Relaxed point defects in NiSi64 (R-3m)

Each is one defect in a periodic cell, named by the atoms that it adds and removes. Nearby atoms may have rearranged, and its site needn't be the most stable one. Unless it was free, the lattice is the bulk crystal's, which may come from another functional.

One interstitial Ni atom (Ni3Si128), loosely relaxed in r2SCAN:
131
Lattice="-7.7048 -13.3452 0 -15.4097 0 0 0 -8.8968 -12.6054" pbc="T T T"
Si -9.658 -21.19 -12.179
Si -21.175 -21.123 -12.186
Si -17.344 -21.123 -12.221
Si -13.469 -21.121 -12.2
Ni -9.62 -18.916 -12.247
Si -19.267 -17.798 -12.229
Si -15.415 -17.791 -12.204
Si -11.623 -17.763 -12.217
Si -7.653 -17.735 -12.153
Si -9.627 -14.459 -12.193
Si -5.787 -14.45 -12.223
Si -17.33 -14.445 -12.224
Si -13.493 -14.443 -12.231
Si -15.407 -11.134 -12.207
Si -11.534 -11.134 -12.175
Si -7.707 -11.118 -12.218
Si -3.869 -11.13 -12.18
Si -19.272 -17.787 -9.868
Si -11.572 -17.784 -9.858
Si -5.782 -14.453 -9.858
Si -17.338 -14.443 -9.864
Si -13.49 -14.449 -9.869
Si -7.708 -11.118 -9.854
Si -9.641 -7.781 -9.861
Si -15.41 -17.784 -9.834
Si -7.689 -17.775 -9.802
Si -9.631 -14.45 -9.837
Si -15.415 -11.121 -9.846
Si -11.561 -11.116 -9.818
Si -3.851 -11.116 -9.82
Si -13.487 -7.775 -9.833
Si -5.772 -7.78 -9.847
Si -1.936 -7.797 -9.827
Si -17.348 -18.905 -9.086
Si -13.478 -18.908 -9.066
Si -9.635 -18.905 -9.084
Si -19.259 -15.565 -9.086
Si -11.564 -15.563 -9.079
Si -15.413 -15.55 -9.076
Si -13.491 -12.235 -9.059
Si -9.627 -12.23 -9.05
Si -5.782 -12.234 -9.062
Si -15.409 -8.899 -9.061
Si -11.561 -8.887 -9.051
Si -7.706 -8.89 -9.087
Si -21.175 -18.904 -9.041
Si -7.702 -15.552 -9.038
Si -17.331 -12.233 -9.049
Si -3.857 -8.895 -9.035
Si -19.276 -15.557 -6.729
Si -11.561 -15.56 -6.727
Si -7.705 -15.557 -6.682
Si -15.418 -15.514 -6.718
Si -17.334 -12.232 -6.686
Si -13.49 -12.232 -6.697
Si -9.627 -12.225 -6.687
Si -5.787 -12.232 -6.698
Si -15.413 -8.891 -6.702
Si -11.562 -8.889 -6.689
Si -7.71 -8.9 -6.731
Si -3.853 -8.892 -6.681
Si -13.477 -5.556 -6.684
Si -9.678 -5.571 -6.728
Si -5.736 -5.58 -6.712
Si -1.932 -5.554 -6.71
Ni -15.413 -17.787 -6.306
Si -21.184 -16.677 -5.911
Si -17.383 -16.65 -5.89
Si -13.444 -16.657 -5.882
Si -9.639 -16.679 -5.929
Si -19.264 -13.343 -5.919
Si -15.408 -13.334 -5.877
Si -11.559 -13.345 -5.927
Si -7.704 -13.342 -5.891
Si -17.33 -10.007 -5.907
Si -13.49 -10.008 -5.918
Si -9.631 -9.999 -5.913
Si -5.781 -10.004 -5.928
Si -15.413 -6.669 -5.921
Si -11.559 -6.672 -5.883
Si -7.704 -6.716 -5.897
Si -3.838 -6.672 -5.885
Si -19.26 -13.34 -3.557
Si -11.57 -13.338 -3.57
Si -13.489 -10.006 -3.558
Si -9.638 -9.996 -3.552
Si -5.778 -10.003 -3.573
Si -15.416 -6.669 -3.558
Si -13.476 -3.335 -3.55
Si -1.936 -3.341 -3.569
Si -15.412 -13.34 -3.519
Si -7.705 -13.335 -3.518
Si -17.333 -10.005 -3.544
Si -11.557 -6.665 -3.531
Si -7.712 -6.678 -3.544
Si -3.855 -6.666 -3.528
Si -9.646 -3.321 -3.531
Si -5.775 -3.322 -3.525
Si -21.173 -14.46 -2.765
Si -9.649 -14.465 -2.798
Si -19.264 -11.117 -2.778
Si -11.563 -11.121 -2.784
Si -7.701 -11.097 -2.781
Si -17.334 -7.784 -2.756
Si -13.488 -7.784 -2.775
Si -9.632 -7.779 -2.751
Si -5.784 -7.789 -2.771
Si -15.41 -4.443 -2.787
Si -7.711 -4.448 -2.774
Si -17.341 -14.45 -2.746
Si -13.478 -14.448 -2.744
Si -15.406 -11.114 -2.746
Si -11.555 -4.446 -2.74
Si -3.853 -4.443 -2.749
Ni -7.727 -13.318 -0.377
Si -19.275 -11.123 -0.419
Si -15.405 -11.116 -0.381
Si -11.573 -11.118 -0.432
Si -7.683 -11.047 -0.429
Si -17.339 -7.776 -0.392
Si -13.516 -7.763 -0.421
Si -9.637 -7.761 -0.398
Si -5.769 -7.771 -0.418
Si -15.413 -4.433 -0.428
Si -11.552 -4.449 -0.379
Si -7.716 -4.442 -0.405
Si -3.854 -4.444 -0.387
Si -1.984 -1.164 -0.446
Si -13.422 -1.133 -0.399
Si -9.636 -1.102 -0.386
Si -5.777 -1.1 -0.383

One interstitial Ni atom (Ni3Si128, charge +1, atomic moments summing to 0.6 μB), relaxed in r2SCAN:
131
Lattice="-7.7048 -13.3452 0 -15.4097 0 0 0 -8.8968 -12.6054" pbc="T T T"
Si -21.102 -21.099 -12.174
Si -17.301 -21.115 -12.224
Si -13.457 -21.114 -12.23
Si -9.637 -21.14 -12.195
Si -19.227 -17.772 -12.223
Si -15.396 -17.782 -12.21
Si -11.559 -17.774 -12.214
Si -7.654 -17.757 -12.211
Si -17.318 -14.442 -12.226
Si -13.467 -14.438 -12.226
Si -9.6 -14.402 -12.221
Si -5.754 -14.443 -12.223
Si -15.404 -11.117 -12.212
Si -11.528 -11.09 -12.218
Si -7.683 -11.108 -12.226
Si -3.836 -11.11 -12.216
Si -19.257 -17.788 -9.869
Si -11.546 -17.784 -9.862
Si -7.706 -17.797 -9.857
Si -5.77 -14.451 -9.863
Si -17.325 -14.441 -9.869
Si -13.472 -14.435 -9.871
Si -9.615 -14.443 -9.861
Si -15.403 -11.119 -9.853
Si -11.547 -11.108 -9.855
Si -7.69 -11.117 -9.865
Si -3.84 -11.114 -9.855
Si -9.623 -7.778 -9.869
Si -5.758 -7.778 -9.874
Si -15.4 -17.783 -9.844
Si -13.482 -7.786 -9.831
Si -1.929 -7.782 -9.841
Si -21.18 -18.897 -9.074
Si -17.338 -18.904 -9.088
Si -13.465 -18.903 -9.089
Si -9.631 -18.903 -9.068
Si -19.248 -15.562 -9.094
Si -11.55 -15.556 -9.095
Si -7.695 -15.563 -9.074
Si -15.396 -15.545 -9.092
Si -17.323 -12.225 -9.068
Si -13.473 -12.22 -9.07
Si -9.619 -12.218 -9.07
Si -5.765 -12.227 -9.072
Si -15.411 -8.897 -9.073
Si -11.543 -8.886 -9.067
Si -7.689 -8.885 -9.1
Si -3.844 -8.891 -9.065
Si -19.253 -15.556 -6.739
Si -7.688 -15.551 -6.71
Si -15.389 -15.503 -6.739
Si -11.527 -15.55 -6.741
Si -17.316 -12.222 -6.709
Si -13.467 -12.221 -6.708
Si -9.609 -12.221 -6.708
Si -5.756 -12.221 -6.711
Si -15.393 -8.882 -6.714
Si -11.543 -8.874 -6.708
Si -7.668 -8.888 -6.747
Si -3.829 -8.873 -6.711
Si -9.655 -5.577 -6.735
Si -5.72 -5.565 -6.739
Si -13.47 -5.547 -6.711
Si -1.911 -5.541 -6.707
Ni -15.395 -17.775 -6.316
Si -9.603 -9.978 -5.951
Si -21.176 -16.667 -5.925
Si -9.616 -16.662 -5.922
Si -17.361 -16.644 -5.895
Si -13.427 -16.633 -5.897
Si -19.239 -13.336 -5.933
Si -15.395 -13.319 -5.891
Si -11.542 -13.332 -5.924
Si -7.679 -13.323 -5.915
Si -17.316 -9.994 -5.927
Si -13.471 -9.993 -5.923
Si -5.746 -9.99 -5.941
Si -15.396 -6.66 -5.924
Si -11.556 -6.657 -5.888
Si -7.689 -6.704 -5.902
Si -3.828 -6.656 -5.894
Si -7.733 -13.364 -3.562
Si -19.235 -13.346 -3.576
Si -11.563 -13.346 -3.565
Si -17.332 -10.001 -3.564
Si -13.493 -9.998 -3.563
Si -9.686 -10.02 -3.608
Si -5.747 -9.979 -3.588
Si -15.406 -6.665 -3.562
Si -7.684 -6.664 -3.552
Si -13.487 -3.364 -3.564
Si -1.925 -3.326 -3.56
Si -15.397 -13.338 -3.537
Si -11.559 -6.673 -3.532
Si -3.843 -6.656 -3.539
Si -9.633 -3.323 -3.543
Si -5.756 -3.316 -3.544
Si -21.145 -14.492 -2.809
Si -9.648 -14.454 -2.763
Si -17.322 -14.447 -2.759
Si -13.473 -14.447 -2.755
Si -19.256 -11.118 -2.776
Si -15.409 -11.109 -2.766
Si -11.584 -11.127 -2.777
Si -7.683 -11.064 -2.829
Si -17.327 -7.778 -2.766
Si -13.487 -7.779 -2.757
Si -5.763 -7.772 -2.759
Si -9.615 -7.743 -2.769
Si -15.418 -4.444 -2.764
Si -11.551 -4.44 -2.752
Si -7.691 -4.432 -2.789
Si -3.839 -4.434 -2.756
Ni -21.937 -12.655 -1.659
Ni -8.867 -9.576 -1.504
Si -19.211 -11.094 -0.409
Si -15.383 -11.106 -0.404
Si -11.532 -11.102 -0.411
Si -17.311 -7.767 -0.404
Si -13.481 -7.768 -0.397
Si -5.738 -7.77 -0.403
Si -9.649 -7.727 -0.359
Si -15.397 -4.436 -0.404
Si -11.546 -4.424 -0.4
Si -7.67 -4.431 -0.425
Si -3.833 -4.433 -0.4
Si -13.475 -1.14 -0.394
Si -9.607 -1.094 -0.404
Si -5.758 -1.097 -0.399
Si -1.914 -1.109 -0.403
Si -7.7 -11.16 -0.339
